Relaxed structures: P63/mmc MoSe2(0001) on I4/mmm Sr4As2O(001)

12 cells of MoSe2(0001) on 5 of Sr4As2O(001), with [11-20] along [1-10]; the film is strained by +3.4% and −0.5% in the plane and −0.5% along its normal. The learned potential PET-MAD placed the film on the substrate, for up to three pairs of terminations. DFT then relaxed up to 6 Å on each side of the interface, with the rest of the substrate held and the rest of the film rigid, and the same atoms of each slab alone.

The interface (30 As, 48 Mo, 15 O, 96 Se and 60 Sr atoms), relaxed in r2SCAN+rVV10:
249
Lattice="4.8388 4.8388 0 -14.5165 9.6777 0 0 0 61.44" pbc="T T F"
Sr 0.001 0.007 6.802
Sr -4.838 4.846 6.802
Sr 0.001 4.846 6.802
Sr -9.676 9.684 6.802
Sr -4.838 9.684 6.802
As -2.423 2.415 7.336
As 2.416 2.415 7.336
As -7.262 7.254 7.336
As -2.423 7.254 7.336
As -7.262 12.093 7.336
O -4.839 4.838 9.406
O 0 4.838 9.406
O 4.839 4.838 9.406
O -9.678 9.676 9.406
O -4.839 9.676 9.406
Sr -0.003 2.42 9.535
Sr -2.421 4.838 9.532
Sr 2.418 4.838 9.532
Sr -9.68 7.259 9.535
Sr -4.841 7.259 9.535
Sr -0.003 7.259 9.535
Sr -12.098 9.677 9.532
Sr -7.26 9.677 9.532
Sr -2.421 9.677 9.532
Sr -9.68 12.098 9.535
As -2.419 2.419 11.791
As 2.419 2.419 11.791
As -7.258 7.258 11.791
As -2.419 7.258 11.791
As -7.258 12.097 11.791
Sr 0 0 12.401
Sr -4.839 4.839 12.401
Sr 0 4.839 12.401
Sr -9.678 9.678 12.401
Sr -4.839 9.678 12.401
Sr -2.419 2.419 14.903
Sr 2.419 2.419 14.903
Sr -7.258 7.258 14.903
Sr -2.419 7.258 14.903
Sr -7.258 12.097 14.903
As 0 0 15.513
As -4.839 4.839 15.513
As 0 4.839 15.513
As -9.678 9.678 15.513
As -4.839 9.678 15.513
O -2.419 2.419 17.727
Sr 0 2.419 17.727
O 2.419 2.419 17.727
Sr -7.258 4.839 17.727
Sr -2.419 4.839 17.727
Sr 2.419 4.839 17.727
Sr -9.678 7.258 17.727
O -7.258 7.258 17.727
Sr -4.839 7.258 17.727
O -2.419 7.258 17.727
Sr 0 7.258 17.727
Sr -12.097 9.678 17.727
Sr -7.258 9.678 17.727
Sr -9.678 12.097 17.727
O -7.258 12.097 17.727
As 0 0 19.942
As -4.839 4.839 19.942
As 0 4.839 19.942
As -9.678 9.678 19.942
As -4.839 9.678 19.942
Sr -2.419 2.419 20.552
Sr 2.419 2.419 20.552
Sr -7.258 7.258 20.552
Sr -2.419 7.258 20.552
Sr -7.258 12.097 20.552
Sr 0 0 23.054
Sr -4.839 4.839 23.054
Sr 0 4.839 23.054
Sr -9.678 9.678 23.054
Sr -4.839 9.678 23.054
As -2.419 2.419 23.664
As 2.419 2.419 23.664
As -7.258 7.258 23.664
As -2.419 7.258 23.664
As -7.258 12.097 23.664
O -9.678 9.678 25.727
O -9.669 14.508 25.85
Sr 0.014 2.399 25.88
Sr -7.264 4.843 25.922
Sr 2.439 4.825 25.88
Sr -9.689 7.277 25.866
Sr -4.842 7.264 25.921
Sr -12.086 9.673 25.909
Sr -7.277 9.689 25.865
Sr -9.673 12.086 25.908
Sr -2.419 4.839 25.987
Sr 0 7.258 25.989
O -4.848 9.686 25.976
O -4.845 4.845 26.11
O 0.012 4.827 26.056
As -2.362 2.361 28.11
As -7.313 7.313 28.086
As -2.447 7.288 28.121
As -12.061 12.062 28.102
As -7.261 12.1 28.092
Sr -4.908 9.746 28.633
Sr 0.118 4.72 28.653
Sr -4.913 4.914 28.749
Sr -9.67 14.508 28.776
Sr -9.623 9.625 28.857
Se -9.965 7.554 31.638
Se -7.541 9.978 31.638
Se -8.365 13.218 31.635
Se 0.482 1.93 31.665
Se -2.725 2.739 31.699
Se 2.923 4.37 31.665
Se -0.319 5.171 31.744
Se -3.524 5.941 31.713
Se -6.73 6.744 31.681
Se -1.089 8.377 31.713
Se -4.308 9.161 31.703
Se -10.795 10.809 31.655
Mo -1.377 1.391 33.34
Mo 1.067 3.785 33.319
Mo -8.603 6.227 33.315
Mo -2.963 7.815 33.339
Mo -6.213 8.617 33.315
Mo -9.424 9.438 33.293
Mo -12.661 10.244 33.295
Mo -7.011 11.864 33.275
Mo -10.23 12.675 33.295
Mo -2.19 4.581 33.367
Mo -5.4 5.414 33.376
Mo 0.272 7.042 33.367
Se -9.987 7.575 34.93
Se -7.561 10.001 34.93
Se -10.779 10.793 34.926
Se -8.357 13.21 34.93
Se 0.521 1.914 34.956
Se -2.708 2.722 35.018
Se 2.938 4.332 34.956
Se -0.284 5.137 34.978
Se -3.522 5.962 35.002
Se -6.765 6.779 34.987
Se -1.11 8.375 35.001
Se -4.337 9.19 34.952
Se -1.345 1.357 38.186
Se 1.074 3.776 38.186
Se -2.152 4.583 38.186
Se -5.378 5.389 38.186
Se -8.604 6.196 38.186
Se 0.267 7.002 38.186
Se -2.958 7.809 38.186
Se -6.184 8.615 38.186
Se -9.41 9.421 38.186
Se -12.636 10.228 38.186
Se -6.991 11.841 38.186
Se -10.217 12.647 38.186
Mo 0.527 1.904 39.831
Mo -2.698 2.711 39.831
Mo 2.947 4.323 39.831
Mo -0.279 5.13 39.831
Mo -3.505 5.936 39.831
Mo -6.731 6.743 39.831
Mo -9.957 7.549 39.831
Mo -1.085 8.356 39.831
Mo -4.311 9.162 39.831
Mo -7.537 9.969 39.831
Mo -10.763 10.775 39.831
Mo -8.344 13.195 39.831
Se -1.346 1.356 41.476
Se 1.074 3.776 41.476
Se -2.152 4.582 41.476
Se -5.378 5.389 41.476
Se -8.604 6.195 41.476
Se 0.267 7.002 41.476
Se -2.959 7.808 41.476
Se -6.185 8.615 41.476
Se -9.41 9.421 41.476
Se -12.636 10.228 41.476
Se -6.991 11.84 41.476
Se -10.217 12.647 41.476
Se 0.537 1.909 44.718
Se -2.689 2.716 44.718
Se 2.956 4.328 44.718
Se -0.27 5.135 44.718
Se -3.496 5.941 44.718
Se -6.722 6.748 44.718
Se -9.948 7.554 44.718
Se -1.076 8.361 44.718
Se -4.302 9.167 44.718
Se -7.528 9.974 44.718
Se -10.754 10.78 44.718
Se -8.335 13.2 44.718
Mo -1.337 1.361 46.363
Mo 1.082 3.78 46.363
Mo -2.143 4.587 46.363
Mo -5.369 5.393 46.363
Mo -8.595 6.2 46.363
Mo 0.276 7.006 46.363
Mo -2.95 7.813 46.363
Mo -6.176 8.619 46.363
Mo -9.402 9.426 46.363
Mo -12.628 10.232 46.363
Mo -6.982 11.845 46.363
Mo -10.208 12.652 46.363
Se 0.536 1.909 48.007
Se -2.69 2.715 48.007
Se 2.955 4.328 48.007
Se -0.271 5.135 48.007
Se -3.496 5.941 48.007
Se -6.722 6.748 48.007
Se -9.948 7.554 48.007
Se -1.077 8.361 48.007
Se -4.303 9.167 48.007
Se -7.529 9.974 48.007
Se -10.755 10.78 48.007
Se -8.335 13.2 48.007
Se -1.331 1.352 51.273
Se 1.089 3.772 51.273
Se -2.137 4.578 51.273
Se -5.363 5.385 51.273
Se -8.589 6.191 51.273
Se 0.282 6.997 51.273
Se -2.944 7.804 51.273
Se -6.17 8.61 51.273
Se -9.395 9.417 51.273
Se -12.621 10.223 51.273
Se -6.976 11.836 51.273
Se -10.202 12.643 51.273
Mo 0.543 1.901 52.907
Mo -2.683 2.707 52.907
Mo 2.962 4.32 52.907
Mo -0.264 5.127 52.907
Mo -3.49 5.933 52.907
Mo -6.716 6.739 52.907
Mo -9.942 7.546 52.907
Mo -1.07 8.352 52.907
Mo -4.296 9.159 52.907
Mo -7.522 9.965 52.907
Mo -10.748 10.772 52.907
Mo -8.329 13.191 52.907
Se -1.328 1.353 54.547
Se 1.091 3.772 54.547
Se -2.135 4.579 54.547
Se -5.361 5.385 54.547
Se -8.587 6.192 54.547
Se 0.285 6.998 54.547
Se -2.941 7.805 54.547
Se -6.167 8.611 54.547
Se -9.393 9.418 54.547
Se -12.619 10.224 54.547
Se -6.974 11.837 54.547
Se -10.199 12.644 54.547

The strained slab of P63/mmc MoSe2(0001) alone (48 Mo and 96 Se atoms), relaxed in r2SCAN+rVV10:
144
Lattice="4.8388 4.8388 0 -14.5165 9.6777 0 0 0 36" pbc="T T F"
Se 0.495 1.935 6.558
Se -2.731 2.742 6.558
Se 2.915 4.355 6.558
Se -0.311 5.161 6.558
Se -3.537 5.968 6.558
Se -6.763 6.774 6.558
Se -9.988 7.58 6.558
Se -1.118 8.387 6.558
Se -4.343 9.193 6.558
Se -7.569 9.999 6.559
Se -10.795 10.806 6.559
Se -8.376 13.226 6.559
Mo -1.377 1.388 8.198
Mo 1.043 3.808 8.198
Mo -2.183 4.614 8.198
Mo -5.409 5.42 8.198
Mo -8.634 6.226 8.199
Mo 0.236 7.033 8.198
Mo -2.989 7.839 8.199
Mo -6.215 8.646 8.198
Mo -9.441 9.452 8.198
Mo -12.667 10.259 8.198
Mo -7.022 11.872 8.198
Mo -10.248 12.678 8.198
Se 0.496 1.935 9.839
Se -2.731 2.742 9.84
Se 2.915 4.354 9.84
Se -0.311 5.161 9.84
Se -3.537 5.967 9.84
Se -6.763 6.773 9.84
Se -9.988 7.58 9.84
Se -1.117 8.387 9.84
Se -4.343 9.193 9.84
Se -7.569 9.999 9.84
Se -10.795 10.806 9.839
Se -8.376 13.225 9.839
Se -1.365 1.365 13.105
Se 1.054 3.784 13.105
Se -2.172 4.591 13.105
Se -5.398 5.397 13.105
Se -8.624 6.204 13.105
Se 0.248 7.01 13.105
Se -2.978 7.817 13.105
Se -6.204 8.623 13.105
Se -9.43 9.43 13.105
Se -12.656 10.236 13.105
Se -7.011 11.849 13.105
Se -10.237 12.656 13.105
Mo 0.507 1.912 14.75
Mo -2.718 2.719 14.75
Mo 2.927 4.332 14.75
Mo -0.299 5.138 14.75
Mo -3.525 5.945 14.75
Mo -6.751 6.751 14.75
Mo -9.977 7.558 14.75
Mo -1.105 8.364 14.75
Mo -4.331 9.17 14.75
Mo -7.557 9.977 14.75
Mo -10.783 10.783 14.75
Mo -8.364 13.203 14.75
Se -1.366 1.365 16.395
Se 1.054 3.784 16.395
Se -2.172 4.59 16.395
Se -5.398 5.397 16.395
Se -8.624 6.203 16.395
Se 0.247 7.01 16.395
Se -2.979 7.816 16.395
Se -6.205 8.623 16.395
Se -9.431 9.429 16.395
Se -12.656 10.236 16.395
Se -7.011 11.849 16.395
Se -10.237 12.655 16.395
Se 0.517 1.917 19.637
Se -2.709 2.724 19.637
Se 2.936 4.337 19.637
Se -0.29 5.143 19.637
Se -3.516 5.95 19.637
Se -6.742 6.756 19.637
Se -9.968 7.563 19.637
Se -1.096 8.369 19.637
Se -4.322 9.175 19.637
Se -7.548 9.982 19.637
Se -10.774 10.788 19.637
Se -8.355 13.208 19.637
Mo -1.357 1.369 21.281
Mo 1.062 3.789 21.281
Mo -2.163 4.595 21.281
Mo -5.389 5.402 21.281
Mo -8.615 6.208 21.281
Mo 0.256 7.015 21.281
Mo -2.97 7.821 21.281
Mo -6.196 8.628 21.281
Mo -9.422 9.434 21.281
Mo -12.648 10.241 21.281
Mo -7.002 11.854 21.281
Mo -10.228 12.66 21.281
Se 0.516 1.917 22.926
Se -2.71 2.724 22.926
Se 2.935 4.337 22.926
Se -0.291 5.143 22.926
Se -3.516 5.949 22.926
Se -6.742 6.756 22.926
Se -9.968 7.562 22.926
Se -1.097 8.369 22.926
Se -4.323 9.175 22.926
Se -7.549 9.982 22.926
Se -10.775 10.788 22.926
Se -8.355 13.208 22.926
Se -1.351 1.36 26.192
Se 1.069 3.78 26.192
Se -2.157 4.586 26.192
Se -5.383 5.393 26.192
Se -8.609 6.199 26.192
Se 0.262 7.006 26.192
Se -2.964 7.812 26.192
Se -6.19 8.619 26.192
Se -9.415 9.425 26.192
Se -12.641 10.232 26.192
Se -6.996 11.845 26.192
Se -10.222 12.651 26.192
Mo 0.523 1.909 27.826
Mo -2.703 2.715 27.826
Mo 2.942 4.328 27.826
Mo -0.284 5.135 27.826
Mo -3.51 5.941 27.826
Mo -6.736 6.748 27.826
Mo -9.962 7.554 27.826
Mo -1.09 8.361 27.826
Mo -4.316 9.167 27.826
Mo -7.542 9.974 27.826
Mo -10.768 10.78 27.826
Mo -8.349 13.2 27.826
Se -1.348 1.361 29.466
Se 1.071 3.78 29.466
Se -2.155 4.587 29.466
Se -5.381 5.394 29.466
Se -8.607 6.2 29.466
Se 0.265 7.006 29.466
Se -2.961 7.813 29.466
Se -6.187 8.619 29.466
Se -9.413 9.426 29.466
Se -12.639 10.232 29.466
Se -6.994 11.845 29.466
Se -10.219 12.652 29.466
